Relaxed structures from a DFT study of C on S's site in free-standing monolayer 1T-SnS2

They can include metastable forms and reference structures, such as a clean host or a free molecule. Learned potentials proposed many of the starting structures, and made any amorphous part.

A slab (CS71Sn36, charge +2), relaxed in HSE06:
108
Lattice="21.9573 0 0 -10.9787 19.0156 0 0 0 19" pbc="T T F"
S 18.119 4.328 7.703
S 19.885 0.851 7.756
S 2.192 1.182 7.801
S 0.125 3.241 7.926
S 10.968 16.941 7.938
S 16.361 1.029 7.969
S 14.556 4.244 7.991
S 16.439 7.445 7.983
S 12.797 13.755 8.031
S 7.247 16.8 8.02
S -7.272 16.906 8.016
S 12.77 1.05 8.099
S 10.953 4.239 8.128
S -1.743 7.396 8.093
S 12.772 7.418 8.064
S -3.65 10.574 8.075
S 10.956 10.573 8.088
S 14.621 10.591 8.053
S -5.475 13.737 8.069
S -1.807 13.715 8.131
S 5.454 13.674 8.139
S 9.128 13.722 8.062
S -3.623 16.914 8.117
S 0.004 16.89 8.143
S 3.631 16.863 8.107
S 5.599 1.12 8.179
S 9.17 1.068 8.166
S 7.325 4.25 8.224
S 9.125 7.401 8.166
S 0.033 10.517 8.189
S 3.64 10.494 8.214
S 7.297 10.545 8.161
S 1.829 13.692 8.168
S 1.801 7.251 8.312
S 5.47 7.366 8.253
S 3.622 4.183 8.423
C 0.944 1.929 8.876
Sn 19.819 3.096 8.87
Sn 10.851 19.005 9.303
Sn 16.37 3.162 9.359
Sn 18.268 6.372 9.36
Sn -9.14 15.884 9.435
Sn 7.215 18.947 9.373
Sn 12.793 3.174 9.539
Sn 14.62 6.363 9.457
Sn 12.803 9.534 9.52
Sn 16.445 9.535 9.494
Sn -7.329 12.705 9.504
Sn -3.669 12.692 9.549
Sn 10.98 12.701 9.507
Sn -5.469 15.841 9.519
Sn 9.127 15.843 9.459
Sn -7.255 18.992 9.462
Sn 3.613 18.999 9.516
Sn 9.199 3.171 9.635
Sn 10.991 6.358 9.578
Sn 9.163 9.528 9.593
Sn -1.871 9.552 9.562
Sn -0.006 12.678 9.62
Sn 3.652 12.661 9.634
Sn 7.319 12.678 9.578
Sn -1.822 15.836 9.583
Sn 1.819 15.831 9.594
Sn 5.457 15.807 9.555
Sn -3.609 18.998 9.613
Sn 0.005 19.008 9.596
Sn 5.627 3.157 9.728
Sn 7.364 6.354 9.685
Sn 1.834 9.523 9.697
Sn 5.511 9.513 9.664
Sn 3.731 6.348 9.774
Sn -0.038 6.497 9.786
Sn 2.157 3.203 10.155
S -1.799 5.023 10.644
S 18.395 2.167 10.683
S 16.526 5.25 10.817
S -9.221 18.101 10.796
S 14.688 2.131 10.937
S -3.668 8.389 10.928
S 14.655 8.447 10.941
S -7.351 14.837 10.937
S 10.982 14.879 10.905
S 5.496 17.989 10.945
S 9.134 18.069 10.855
S 12.864 5.296 10.974
S 11.011 8.479 11.017
S -5.504 11.622 10.968
S -1.862 11.615 11.035
S 9.172 11.665 11.01
S 12.81 11.659 10.962
S -3.675 14.786 11.009
S 7.341 14.83 10.988
S -5.51 17.939 10.988
S 1.846 17.961 11.031
S 7.421 2.09 11.129
S 11.038 2.115 11.053
S 9.208 5.292 11.087
S 7.346 8.476 11.101
S 1.817 11.625 11.108
S 5.497 11.633 11.08
S -0.006 14.784 11.058
S 3.66 14.794 11.053
S -1.811 17.939 11.06
S 5.543 5.27 11.192
S 3.642 8.448 11.162
S -0.061 8.506 11.168
S 3.881 1.948 11.257
S 1.718 5.29 11.297

A slab (CS71Sn36), relaxed in HSE06:
108
Lattice="21.9573 0 0 -10.9787 19.0156 0 0 0 19" pbc="T T F"
S 10.978 16.994 7.85
S 2.149 1.146 7.888
S 19.806 1.145 7.892
S 9.144 13.771 8.001
S 12.813 13.77 8.001
S -7.242 16.885 7.981
S 7.241 16.885 7.985
S 5.606 1.097 8.137
S 16.352 1.096 8.143
S -0.001 3.84 8.135
S -1.849 7.281 8.133
S 1.849 7.281 8.132
S 9.155 7.396 8.148
S 12.803 7.396 8.15
S -3.65 10.51 8.107
S 0 10.501 8.097
S 3.65 10.511 8.106
S 7.321 10.566 8.09
S 10.979 10.574 8.071
S 14.636 10.566 8.091
S -5.46 13.708 8.064
S -1.819 13.698 8.1
S 1.819 13.699 8.101
S 5.46 13.708 8.065
S -3.618 16.898 8.104
S 0 16.893 8.136
S 3.619 16.899 8.107
S 9.179 1.06 8.17
S 12.78 1.06 8.172
S 7.35 4.234 8.188
S 10.979 4.231 8.179
S 14.608 4.233 8.191
S 5.506 7.368 8.161
S 16.452 7.367 8.164
S 3.686 4.186 8.259
S 18.271 4.185 8.263
Sn 0 0.321 8.997
Sn -9.174 15.964 9.375
Sn 9.173 15.963 9.377
Sn -7.271 18.983 9.429
Sn 7.271 18.982 9.434
C 0 2.593 9.525
Sn 0 6.16 9.531
Sn 9.157 9.546 9.548
Sn 12.8 9.546 9.549
Sn -3.651 12.642 9.541
Sn 0 12.629 9.549
Sn 3.651 12.642 9.541
Sn -7.335 12.721 9.496
Sn 7.334 12.721 9.496
Sn 10.979 12.743 9.45
Sn -5.474 15.826 9.503
Sn 5.473 15.825 9.506
Sn 9.174 3.17 9.637
Sn 12.783 3.17 9.64
Sn 3.689 6.332 9.642
Sn 18.269 6.332 9.645
Sn 7.342 6.357 9.628
Sn 10.979 6.364 9.615
Sn 14.615 6.356 9.631
Sn -1.815 9.438 9.553
Sn 1.816 9.438 9.552
Sn 5.502 9.516 9.563
Sn 16.455 9.516 9.565
Sn -1.823 15.813 9.562
Sn 1.823 15.813 9.564
Sn -3.626 18.996 9.595
Sn 0 18.999 9.616
Sn 3.626 18.995 9.599
Sn 5.576 3.163 9.662
Sn 16.381 3.162 9.666
Sn 2.069 3.089 9.839
Sn 19.888 3.089 9.843
S -9.264 18.157 10.727
S 9.265 18.156 10.73
S 10.979 14.911 10.841
S 9.169 11.696 10.946
S 12.789 11.696 10.947
S -7.374 14.865 10.902
S 7.374 14.863 10.904
S 0 8.341 10.973
S -3.67 8.461 11.034
S 3.67 8.461 11.032
S 7.337 8.498 11.031
S 10.978 8.509 11.022
S 14.62 8.499 11.033
S -5.513 11.649 10.98
S -1.825 11.571 10.992
S 1.825 11.57 10.992
S 5.512 11.648 10.98
S -0.001 14.745 11.009
S -3.666 14.76 10.986
S 3.665 14.759 10.987
S -5.505 17.927 10.963
S -1.826 17.919 11.047
S 1.825 17.919 11.049
S 5.504 17.926 10.967
S 3.814 1.986 11.145
S 7.374 2.092 11.095
S 10.978 2.101 11.091
S 14.583 2.091 11.099
S -1.846 5.275 11.1
S 1.847 5.275 11.098
S 5.527 5.289 11.099
S 9.166 5.304 11.079
S 12.791 5.304 11.08
S 16.43 5.289 11.103
S 18.144 1.985 11.15

A slab (CS71Sn36, charge -1, net moment 1 μB), relaxed in r2SCAN+rVV10:
108
Lattice="21.931 0 0 -10.9655 18.9928 0 0 0 19" pbc="T T F"
S 1.916 1.003 7.958
S 20.015 1.003 7.959
S 0 4.323 7.956
S 5.519 1.055 8.076
S 9.146 1.055 8.105
S 12.785 1.055 8.106
S 16.412 1.056 8.078
S 3.637 4.211 8.096
S 7.307 4.222 8.108
S 10.966 4.221 8.113
S 14.624 4.222 8.108
S 18.294 4.21 8.097
S -1.847 7.418 8.074
S 1.847 7.418 8.074
S 5.482 7.384 8.107
S 9.138 7.387 8.115
S 12.793 7.387 8.115
S 16.449 7.383 8.108
S -3.66 10.56 8.105
S 0 10.565 8.095
S 3.66 10.56 8.105
S 7.311 10.552 8.114
S 10.965 10.554 8.117
S 14.62 10.552 8.115
S -5.479 13.71 8.107
S -1.828 13.718 8.105
S 1.828 13.718 8.106
S 5.479 13.71 8.108
S 9.14 13.72 8.113
S 12.791 13.719 8.112
S -7.293 16.85 8.079
S -3.646 16.877 8.097
S 0 16.883 8.105
S 3.645 16.877 8.098
S 7.292 16.85 8.08
S 10.965 16.902 8.102
Sn 3.638 0.011 9.499
Sn 18.295 0.011 9.5
Sn 0.001 0.093 9.514
Sn -1.749 3.12 9.513
Sn 1.746 3.12 9.51
Sn 0 6.311 9.495
Sn 7.304 0.002 9.562
Sn 10.966 0.003 9.573
Sn 14.628 0.002 9.563
Sn 5.452 3.155 9.561
Sn 9.129 3.164 9.573
Sn 12.801 3.164 9.573
Sn 16.478 3.155 9.562
Sn -3.631 6.31 9.56
Sn 3.631 6.31 9.56
Sn 7.299 6.325 9.574
Sn 10.965 6.33 9.578
Sn 14.632 6.325 9.575
Sn -5.477 9.491 9.574
Sn -1.826 9.49 9.56
Sn 1.826 9.49 9.559
Sn 5.477 9.491 9.573
Sn 9.137 9.498 9.579
Sn 12.794 9.498 9.579
Sn -7.313 12.67 9.576
Sn -3.657 12.661 9.573
Sn 0 12.66 9.567
Sn 3.657 12.661 9.574
Sn 7.313 12.67 9.577
Sn 10.965 12.676 9.579
Sn -5.488 15.832 9.563
Sn -1.83 15.829 9.567
Sn 1.829 15.829 9.568
Sn 5.487 15.832 9.564
Sn -9.144 15.859 9.566
Sn 9.143 15.859 9.566
C 0 2.112 10.334
S 3.642 2.092 10.994
S 7.305 2.113 11.03
S 10.965 2.113 11.038
S 14.625 2.113 11.031
S 18.289 2.092 10.995
S -1.803 5.276 10.992
S 1.803 5.275 10.992
S 5.474 5.271 11.03
S 9.136 5.276 11.04
S 12.795 5.276 11.04
S 16.457 5.271 11.031
S -3.654 8.437 11.029
S 0 8.428 11.001
S 3.654 8.437 11.029
S 7.309 8.439 11.04
S 10.965 8.441 11.044
S 14.622 8.44 11.04
S -5.484 11.605 11.04
S -1.827 11.604 11.032
S 1.827 11.604 11.032
S 5.484 11.605 11.04
S 9.138 11.607 11.043
S 12.792 11.607 11.043
S -7.314 14.775 11.033
S -3.656 14.773 11.033
S 0 14.772 11.033
S 3.656 14.773 11.034
S 7.314 14.775 11.034
S 10.965 14.783 11.036
S -5.494 17.944 11.005
S -1.829 17.939 11.033
S 1.829 17.939 11.033
S 5.494 17.945 11.005
S -9.127 17.961 10.996
S 9.127 17.96 10.997

A slab (CS71Sn36, charge -2), relaxed in r2SCAN+rVV10:
108
Lattice="21.931 0 0 -10.9655 18.9928 0 0 0 19" pbc="T T F"
S 1.965 0.976 7.929
S 19.966 0.976 7.93
S 0 4.38 7.93
S 5.535 1.051 8.095
S 9.151 1.055 8.132
S 12.78 1.055 8.132
S 16.396 1.051 8.097
S 3.611 4.196 8.143
S 7.302 4.22 8.139
S 10.966 4.22 8.143
S 14.629 4.22 8.141
S 18.319 4.196 8.144
S -1.85 7.433 8.097
S 1.849 7.434 8.096
S 5.477 7.38 8.139
S 9.136 7.385 8.145
S 12.796 7.385 8.146
S 16.454 7.38 8.141
S -3.661 10.564 8.133
S 0 10.569 8.121
S 3.661 10.564 8.132
S 7.31 10.552 8.143
S 10.966 10.554 8.146
S 14.621 10.552 8.144
S -5.475 13.706 8.132
S -1.827 13.717 8.13
S 1.827 13.717 8.13
S 5.475 13.706 8.132
S 9.141 13.725 8.139
S 12.79 13.725 8.14
S -7.281 16.84 8.095
S 7.28 16.84 8.096
S -3.64 16.874 8.12
S 0 16.882 8.13
S 3.64 16.874 8.121
S 10.965 16.933 8.143
Sn 3.624 0.019 9.508
Sn 18.307 0.019 9.51
Sn 0 6.295 9.509
Sn 7.297 0.005 9.586
Sn 10.965 0.005 9.599
Sn 14.633 0.005 9.588
Sn 0 0.19 9.555
Sn -1.663 3.071 9.556
Sn 1.663 3.071 9.555
Sn 5.423 3.147 9.589
Sn 16.507 3.147 9.591
Sn 9.122 3.162 9.601
Sn 12.808 3.162 9.602
Sn -3.61 6.289 9.592
Sn 3.609 6.289 9.59
Sn 7.288 6.318 9.604
Sn 10.965 6.328 9.606
Sn 14.643 6.318 9.605
Sn -5.472 9.485 9.603
Sn -1.826 9.483 9.588
Sn 1.826 9.483 9.587
Sn 5.472 9.485 9.601
Sn 9.135 9.498 9.605
Sn 12.796 9.498 9.606
Sn -7.315 12.677 9.602
Sn -3.659 12.66 9.6
Sn 0 12.657 9.591
Sn 3.659 12.66 9.599
Sn 7.315 12.677 9.601
Sn 10.965 12.688 9.604
Sn -5.494 15.836 9.587
Sn -1.832 15.83 9.59
Sn 1.832 15.83 9.59
Sn 5.493 15.836 9.587
Sn -9.152 15.888 9.59
Sn 9.151 15.888 9.59
C 0 2.11 10.571
S 3.648 2.077 11.021
S 18.283 2.077 11.023
S -1.794 5.287 11.023
S 1.795 5.287 11.022
S 0 8.432 11.024
S -5.491 17.943 11.022
S 5.491 17.943 11.024
S -9.112 17.961 11.021
S 9.112 17.961 11.022
S 7.308 2.115 11.056
S 10.965 2.115 11.065
S 14.623 2.115 11.057
S 5.473 5.27 11.06
S 9.137 5.277 11.067
S 12.794 5.277 11.068
S 16.458 5.27 11.062
S -3.658 8.437 11.058
S 3.658 8.437 11.056
S 7.311 8.44 11.067
S 10.965 8.442 11.071
S 14.62 8.44 11.069
S -5.487 11.605 11.065
S -1.828 11.606 11.057
S 1.828 11.606 11.056
S 5.487 11.605 11.064
S 9.14 11.607 11.067
S 12.791 11.607 11.068
S -7.316 14.772 11.056
S -3.656 14.773 11.056
S 0 14.773 11.054
S 3.656 14.772 11.056
S 7.315 14.772 11.056
S 10.965 14.784 11.06
S -1.828 17.939 11.056
S 1.828 17.939 11.056

A slab (CS71Sn36, charge +2), relaxed in HSE06:
108
Lattice="21.9573 0 0 -10.9787 19.0156 0 0 0 19" pbc="T T F"
S 0.004 4.44 7.394
S 10.979 16.648 8.166
S 1.829 0.982 8.28
S 20.132 0.982 8.277
S 3.704 4.316 8.318
S 18.253 4.318 8.312
S 5.478 1.072 8.409
S 16.479 1.071 8.404
S 7.324 4.24 8.441
S 14.632 4.24 8.436
S 9.127 13.642 8.4
S 12.83 13.643 8.401
S -7.3 16.843 8.369
S 7.301 16.842 8.366
S 9.145 1.066 8.471
S 12.812 1.066 8.469
S 10.978 4.226 8.466
S 5.462 7.415 8.482
S 9.142 7.385 8.467
S 12.814 7.385 8.465
S 16.495 7.416 8.478
S 7.303 10.535 8.476
S 10.978 10.517 8.452
S 14.654 10.536 8.475
S -3.642 10.571 8.521
S 3.642 10.57 8.522
S -5.477 13.711 8.469
S -1.824 13.745 8.515
S 1.824 13.744 8.515
S 5.477 13.71 8.467
S -3.658 16.909 8.463
S -0.001 16.915 8.492
S 3.657 16.908 8.46
S -1.737 7.419 8.602
S 1.738 7.419 8.604
S 0 10.582 8.578
C 0.001 3.683 8.8
Sn 10.979 18.712 9.412
Sn 1.986 3.214 9.627
Sn 19.97 3.215 9.622
Sn 5.511 3.174 9.848
Sn 16.445 3.174 9.842
Sn 9.122 15.75 9.792
Sn 12.835 15.75 9.794
Sn -7.324 18.959 9.784
Sn 7.325 18.959 9.779
Sn 7.316 -0.001 9.903
Sn 10.979 0.008 9.933
Sn 14.642 -0.001 9.899
Sn 9.152 3.17 9.917
Sn 12.805 3.171 9.914
Sn 7.319 6.341 9.913
Sn 10.978 6.33 9.921
Sn 14.637 6.341 9.909
Sn -3.662 6.396 9.933
Sn 3.661 6.395 9.938
Sn 9.148 9.487 9.924
Sn 12.809 9.487 9.923
Sn 7.312 12.646 9.913
Sn 10.979 12.624 9.875
Sn 14.645 12.646 9.913
Sn -5.485 15.833 9.892
Sn 5.485 15.833 9.889
Sn -1.831 15.867 9.946
Sn 1.831 15.867 9.945
Sn -5.496 9.521 9.955
Sn 5.496 9.521 9.957
Sn -1.854 9.597 10.024
Sn 1.854 9.597 10.025
Sn -3.666 12.706 9.958
Sn 0 12.728 9.993
Sn 3.666 12.706 9.958
Sn 0 6.601 10.273
S -9.26 17.981 11.134
S 9.259 17.981 11.132
S 3.51 2.106 11.226
S 18.448 2.107 11.22
S 7.264 2.114 11.346
S 14.695 2.114 11.341
S -1.803 5.216 11.312
S 1.801 5.216 11.315
S 5.445 5.245 11.337
S 16.512 5.244 11.331
S -7.346 14.8 11.328
S 7.346 14.801 11.326
S 10.978 14.793 11.256
S -5.554 17.98 11.315
S 5.554 17.981 11.31
S 10.98 2.118 11.377
S 9.132 5.269 11.369
S 12.826 5.269 11.366
S 7.313 8.429 11.385
S 10.979 8.432 11.374
S 14.645 8.428 11.383
S -3.662 8.456 11.428
S 3.661 8.457 11.431
S -5.498 11.631 11.4
S 5.498 11.632 11.4
S 9.155 11.611 11.358
S 12.802 11.61 11.358
S -3.684 14.826 11.39
S 0 14.836 11.42
S 3.684 14.827 11.388
S -1.85 17.983 11.383
S 1.852 17.984 11.38
S -1.848 11.685 11.454
S 1.848 11.686 11.454
S -0.001 8.624 11.606

A slab (CS71Sn36, charge +1, net moment 1 μB), relaxed in HSE06:
108
Lattice="21.9573 0 0 -10.9787 19.0156 0 0 0 19" pbc="T T F"
S 18.109 4.271 7.748
S 2.147 1.15 7.826
S 19.887 0.902 7.873
S -1.887 7.435 7.924
S 16.361 1.021 8.011
S 0.103 3.243 8.001
S 14.548 4.227 7.999
S 16.407 7.43 7.968
S -3.673 10.584 8.021
S 14.611 10.594 8.041
S -5.485 13.742 8.05
S 12.792 13.768 8.042
S -7.283 16.91 8.023
S 10.958 16.962 7.992
S 12.771 1.042 8.097
S 9.173 1.06 8.142
S 10.956 4.235 8.113
S 1.999 7.38 8.121
S 12.766 7.417 8.06
S 0.034 10.539 8.069
S 10.959 10.581 8.091
S -1.814 13.723 8.079
S 1.84 13.706 8.123
S 5.474 13.699 8.135
S 9.134 13.742 8.083
S 7.256 16.827 8.068
S -3.626 16.909 8.094
S 0.005 16.889 8.119
S 3.638 16.866 8.111
S 5.597 1.108 8.156
S 7.345 4.245 8.187
S 5.517 7.368 8.218
S 9.142 7.406 8.153
S 3.686 10.539 8.156
S 7.317 10.559 8.152
S 3.642 4.164 8.372
C 0.952 1.943 8.934
Sn 19.805 3.146 9.048
Sn 18.261 6.371 9.342
Sn 21.83 0.009 9.379
Sn 16.359 3.162 9.395
Sn -0.017 6.345 9.43
Sn -1.847 9.5 9.445
Sn 12.787 3.17 9.534
Sn 14.612 6.359 9.457
Sn 12.805 9.534 9.517
Sn 16.452 9.526 9.465
Sn -0.003 12.649 9.54
Sn -7.324 12.702 9.496
Sn -3.66 12.67 9.505
Sn 10.982 12.706 9.518
Sn -5.467 15.835 9.505
Sn -1.82 15.821 9.549
Sn -9.141 15.892 9.46
Sn 9.128 15.855 9.503
Sn -7.257 18.999 9.468
Sn 3.61 18.995 9.531
Sn 7.213 18.961 9.453
Sn 9.198 3.17 9.608
Sn 10.988 6.359 9.569
Sn 1.837 9.485 9.563
Sn 5.51 9.513 9.635
Sn 9.164 9.53 9.59
Sn 3.654 12.65 9.598
Sn 7.32 12.682 9.582
Sn 1.816 15.817 9.571
Sn 5.457 15.807 9.57
Sn -3.61 18.994 9.588
Sn 0.002 19 9.578
Sn 5.635 3.167 9.685
Sn 3.714 6.366 9.709
Sn 7.363 6.359 9.66
Sn 2.199 3.236 10.153
S -1.922 5.067 10.693
S 18.32 2.138 10.787
S 16.488 5.267 10.822
S -9.198 18.088 10.837
S -3.668 8.408 10.877
S -0.05 8.39 10.924
S 14.651 8.458 10.93
S -5.5 11.619 10.941
S -1.846 11.572 10.949
S -7.339 14.831 10.937
S 10.989 14.872 10.932
S 9.137 18.052 10.926
S 11.023 2.109 11.037
S 14.654 2.125 10.954
S 12.843 5.295 10.97
S 11.012 8.481 11.012
S 1.804 11.582 11.021
S 9.176 11.666 11.014
S 12.816 11.66 10.961
S -3.666 14.766 10.975
S -0.01 14.755 11.011
S 3.646 14.773 11.039
S 7.337 14.823 11.01
S -5.495 17.929 10.974
S -1.815 17.925 11.033
S 1.83 17.944 11.022
S 5.469 17.965 10.982
S 7.422 2.089 11.095
S 5.545 5.275 11.14
S 9.203 5.29 11.065
S 3.656 8.472 11.101
S 7.353 8.483 11.085
S 5.501 11.634 11.062
S 3.911 1.938 11.234
S 1.803 5.318 11.252

A slab (CS71Sn36, charge +1, net moment 1 μB), relaxed in HSE06:
108
Lattice="21.9573 0 0 -10.9787 19.0156 0 0 0 19" pbc="T T F"
S 0.001 4.726 7.763
S 10.979 16.624 8.009
S 1.862 0.948 8.12
S 20.096 0.947 8.122
S 5.484 1.058 8.248
S 16.474 1.056 8.248
S 3.672 4.246 8.171
S 18.288 4.244 8.168
S -1.881 7.557 8.231
S 1.884 7.557 8.234
S 12.827 13.637 8.247
S -7.294 16.82 8.21
S 7.294 16.819 8.213
S 9.146 1.057 8.299
S 12.812 1.056 8.299
S 7.326 4.228 8.26
S 10.978 4.219 8.288
S 14.631 4.227 8.256
S 5.496 7.412 8.275
S 9.149 7.381 8.292
S 12.807 7.381 8.288
S 16.462 7.411 8.268
S 7.314 10.54 8.306
S 10.978 10.515 8.289
S 14.643 10.54 8.3
S -3.677 10.621 8.31
S 0.001 10.64 8.315
S 3.678 10.621 8.316
S 9.129 13.637 8.25
S -5.486 13.719 8.304
S 5.486 13.718 8.309
S -1.833 13.764 8.331
S 1.835 13.764 8.333
S -3.659 16.906 8.299
S 0.001 16.917 8.323
S 3.66 16.905 8.301
C 0 3.449 8.871
Sn 10.979 18.719 9.213
Sn 1.986 3.191 9.597
Sn 19.972 3.193 9.598
Sn 0.001 6.501 9.624
Sn 9.126 15.749 9.644
Sn 12.831 15.749 9.641
Sn -7.335 18.944 9.617
Sn 7.336 18.943 9.619
Sn 5.502 3.174 9.674
Sn 9.148 3.166 9.736
Sn 12.81 3.166 9.734
Sn 16.456 3.174 9.671
Sn 7.314 6.336 9.73
Sn 10.979 6.324 9.743
Sn 14.644 6.336 9.724
Sn -3.649 6.41 9.684
Sn 3.649 6.409 9.69
Sn 10.979 12.618 9.721
Sn -5.488 15.825 9.732
Sn 5.488 15.825 9.736
Sn -3.669 19.012 9.735
Sn 3.669 19.012 9.735
Sn 10.979 0.006 9.762
Sn -5.489 9.521 9.756
Sn 5.489 9.521 9.764
Sn 9.146 9.48 9.756
Sn 12.811 9.48 9.752
Sn -1.845 9.585 9.752
Sn 1.845 9.585 9.755
Sn 7.312 12.643 9.758
Sn 14.645 12.643 9.752
Sn -3.666 12.7 9.779
Sn 0 12.719 9.782
Sn 3.666 12.7 9.784
Sn -1.832 15.863 9.775
Sn 1.832 15.863 9.776
S -1.8 5.324 11.037
S 1.798 5.322 11.039
S -9.271 17.965 10.97
S 9.271 17.964 10.971
S 3.556 2.065 11.111
S 18.401 2.066 11.11
S 5.44 5.258 11.134
S 16.518 5.26 11.129
S 10.98 14.777 11.105
S -5.553 17.968 11.15
S 7.27 2.115 11.17
S 10.979 2.118 11.199
S 14.689 2.116 11.169
S 9.133 5.265 11.187
S 12.826 5.266 11.184
S 7.311 8.427 11.202
S 10.98 8.424 11.203
S 14.647 8.427 11.196
S -3.668 8.469 11.194
S -0.001 8.486 11.175
S 3.667 8.469 11.2
S -5.502 11.626 11.224
S 5.502 11.626 11.231
S 9.156 11.599 11.199
S 12.803 11.599 11.195
S -1.836 11.655 11.234
S 1.834 11.655 11.237
S -7.349 14.791 11.173
S -3.68 14.815 11.222
S -0.001 14.822 11.237
S 3.679 14.816 11.225
S 7.349 14.792 11.177
S -1.85 17.98 11.212
S 1.85 17.98 11.213
S 5.552 17.969 11.151

A slab (CS71Sn36, net moment 2 μB), relaxed in HSE06:
108
Lattice="21.9573 0 0 -10.9787 19.0156 0 0 0 19" pbc="T T F"
S 0.004 4.319 7.935
S 20.092 1.01 8.022
S 18.279 4.238 8.047
S 1.87 1.012 8.065
S 5.495 1.051 8.142
S 12.804 1.059 8.146
S 16.453 1.052 8.114
S 3.658 4.227 8.094
S 7.312 4.224 8.146
S 14.636 4.226 8.13
S -1.85 7.431 8.079
S 1.852 7.428 8.082
S 5.495 7.399 8.132
S 12.805 7.397 8.15
S 16.46 7.402 8.123
S -3.669 10.577 8.14
S -0.001 10.582 8.125
S 3.667 10.576 8.138
S -1.834 13.74 8.149
S 1.831 13.739 8.146
S 3.657 16.901 8.141
S 7.321 16.886 8.133
S 9.147 1.059 8.153
S 10.976 4.227 8.152
S 9.149 7.396 8.153
S 7.322 10.565 8.154
S 10.978 10.565 8.162
S 14.634 10.567 8.156
S -5.494 13.736 8.159
S 5.492 13.733 8.15
S 9.153 13.733 8.162
S 12.804 13.738 8.168
S -7.321 16.893 8.158
S -3.662 16.903 8.155
S -0.002 16.907 8.15
S 10.978 16.917 8.172
Sn -1.787 3.172 9.365
Sn 18.302 0.006 9.547
Sn 1.776 3.182 9.461
Sn -3.648 6.333 9.535
Sn 0 6.352 9.472
Sn 3.651 0.006 9.592
Sn 7.315 0.002 9.603
Sn 10.977 0.003 9.602
Sn 14.639 0.002 9.587
Sn 5.467 3.163 9.585
Sn 9.142 3.17 9.601
Sn 12.814 3.17 9.595
Sn 16.488 3.164 9.554
Sn 3.649 6.335 9.554
Sn 7.312 6.335 9.593
Sn 10.978 6.337 9.602
Sn 14.644 6.335 9.583
Sn -5.486 9.504 9.593
Sn -1.83 9.515 9.568
Sn 1.829 9.515 9.568
Sn 5.486 9.506 9.593
Sn 9.147 9.505 9.607
Sn 12.809 9.505 9.607
Sn -7.319 12.676 9.612
Sn -3.662 12.681 9.602
Sn -0.001 12.682 9.591
Sn 3.66 12.681 9.597
Sn 7.317 12.676 9.606
Sn 10.978 12.677 9.616
Sn -9.146 15.849 9.623
Sn 9.145 15.847 9.611
Sn -5.491 15.85 9.61
Sn -1.832 15.85 9.602
Sn 1.829 15.85 9.596
Sn 5.489 15.85 9.594
Sn 10.967 19.008 9.622
C 0.053 2.041 10.334
S 18.39 2.134 10.947
S -1.781 5.217 10.917
S 3.6 2.13 11
S 7.303 2.119 11.047
S 10.983 2.117 11.049
S 14.669 2.119 11.03
S 1.783 5.263 10.95
S 5.463 5.28 11.025
S 9.142 5.281 11.049
S 12.82 5.28 11.044
S 16.501 5.271 11.004
S -3.642 8.423 11.018
S -0.004 8.429 10.988
S 3.643 8.437 11.022
S 7.31 8.445 11.048
S 14.649 8.44 11.044
S -1.827 11.614 11.039
S 1.826 11.616 11.037
S 5.483 11.615 11.049
S 0.001 14.791 11.047
S 3.66 14.795 11.046
S 1.834 17.965 11.045
S 5.499 17.976 11.025
S 9.118 17.966 11.041
S 10.979 8.446 11.056
S -5.483 11.609 11.053
S 9.144 11.617 11.06
S 12.811 11.615 11.062
S -7.314 14.783 11.065
S -3.658 14.791 11.055
S 7.311 14.79 11.053
S 10.974 14.791 11.065
S -9.135 17.958 11.061
S -5.494 17.968 11.05
S -1.83 17.963 11.052
